Relaxed structures: I-42d AgInTe2(110) on F-43m CdTe(110)

1 cell of AgInTe2(110) on 2 of CdTe(110), with [1-1-1] along [1-1-2]; the film is strained by +2.9% and +0.5% in the plane and −1.8% along its normal. The learned potential PET-MAD placed the film on the substrate, for up to three pairs of terminations. DFT then relaxed up to 6 Å on each side of the interface, with the rest of the substrate held and the rest of the film rigid, and the same atoms of each slab alone.

The interface (10 Ag, 20 Cd, 10 In and 40 Te atoms), relaxed in r2SCAN+rVV10:
80
Lattice="4.6152 6.5269 0 -4.6152 6.5269 0 0 0 57.6" pbc="T T F"
Te -0.002 5.041 6.821
Te -0.002 11.568 6.821
Cd -2.311 3.733 7.628
Cd 2.304 3.733 7.628
Cd -0.001 6.459 9.241
Cd -0.001 12.986 9.241
Te -2.31 8.105 9.37
Te 2.305 8.105 9.37
Cd -2.308 3.263 11.632
Cd 2.308 3.264 11.632
Te 0 4.895 11.632
Te 0 11.422 11.632
Cd 0 0 13.939
Cd 0 6.527 13.939
Te -2.308 8.159 13.939
Te 2.308 8.159 13.939
Cd -2.308 3.264 16.247
Cd 2.308 3.264 16.247
Te 0 4.895 16.247
Te 0 11.422 16.247
Cd 0 0 18.555
Cd 0 6.527 18.555
Te -2.308 8.159 18.555
Te 2.308 8.159 18.555
Cd -2.308 3.264 20.862
Cd 2.308 3.263 20.862
Te 0 4.895 20.862
Te 0 11.422 20.862
Cd 0 0 23.17
Cd 0 6.527 23.17
Te -2.308 8.159 23.17
Te 2.308 8.159 23.17
Cd -2.292 3.294 25.454
Te 0.031 4.883 25.452
Cd -2.294 9.753 25.494
Te -0.002 11.42 25.479
Cd -0.082 6.493 27.761
Cd -4.508 6.564 27.755
Te 2.31 8.125 27.761
Te -2.272 8.207 27.81
In -2.187 3.283 30.035
Te 0.012 11.341 30.041
Ag 2.268 3.254 30.082
Te 0.052 4.901 30.059
In -4.596 6.524 32.31
Ag 0.038 6.515 32.31
Te -2.26 8.094 32.288
Te 2.314 8.122 32.285
Te -0.004 4.835 34.521
In -2.295 9.755 34.548
Ag 2.304 9.787 34.531
Te 0.015 11.384 34.577
In 0.011 6.493 36.798
Ag 4.61 6.52 36.814
Te -2.314 8.098 36.826
Te 2.324 8.121 36.767
Ag 2.304 3.26 39.041
Te -0.004 11.362 39.031
Te 0.015 4.857 39.087
In 2.32 9.755 39.058
Ag -0.005 6.52 41.324
Te -2.291 8.121 41.277
Te 2.301 8.098 41.336
In 0.011 13.02 41.308
Te -0.004 4.835 43.541
In -2.295 9.755 43.568
Ag 2.304 9.787 43.55
Te 0.015 11.384 43.597
In 0.011 6.493 45.818
Ag 4.61 6.52 45.834
Te -2.314 8.098 45.846
Te 2.324 8.121 45.787
Te 0.057 4.768 48.044
In 2.257 9.843 48.033
Te -0.154 11.29 48.026
Ag -2.377 9.409 48.32
In 0.112 0.518 49.601
Ag -0.193 7.027 49.575
Te 2.287 8.205 50.3
Te -2.344 8.165 50.779

The strained slab of I-42d AgInTe2(110) alone (10 Ag, 10 In and 20 Te atoms), relaxed in r2SCAN+rVV10:
40
Lattice="4.6152 6.5269 0 -4.6152 6.5269 0 0 0 34.56" pbc="T T F"
Te -0.05 4.903 6.708
Te -0.034 11.457 7.165
In -2.209 3.751 7.84
Ag 2.119 3.76 7.866
Ag -0.054 6.159 9.146
In 4.567 6.566 9.425
Te -2.257 8.039 9.415
Te 2.156 8.028 9.444
Te -0.004 4.835 11.618
In -2.295 9.755 11.645
Ag 2.304 9.787 11.627
Te 0.015 11.384 11.674
In 0.011 6.493 13.895
Ag 4.61 6.52 13.911
Te -2.314 8.098 13.923
Te 2.324 8.121 13.864
Ag 2.304 3.26 16.137
Te -0.004 11.362 16.128
Te 0.015 4.857 16.184
In 2.32 9.755 16.155
Ag -0.005 6.52 18.421
Te -2.291 8.121 18.374
Te 2.301 8.098 18.433
In 0.011 13.02 18.404
Te -0.004 4.835 20.638
Ag 2.304 9.787 20.647
In -2.295 9.755 20.665
Te 0.015 11.384 20.694
In 0.011 6.493 22.915
Ag 4.61 6.52 22.931
Te -2.314 8.098 22.943
Te 2.324 8.121 22.884
Te 0.057 4.768 25.141
In 2.257 9.843 25.13
Te -0.154 11.29 25.123
Ag -2.377 9.409 25.417
In 0.112 0.518 26.698
Ag -0.193 7.027 26.672
Te 2.287 8.205 27.397
Te -2.344 8.165 27.876
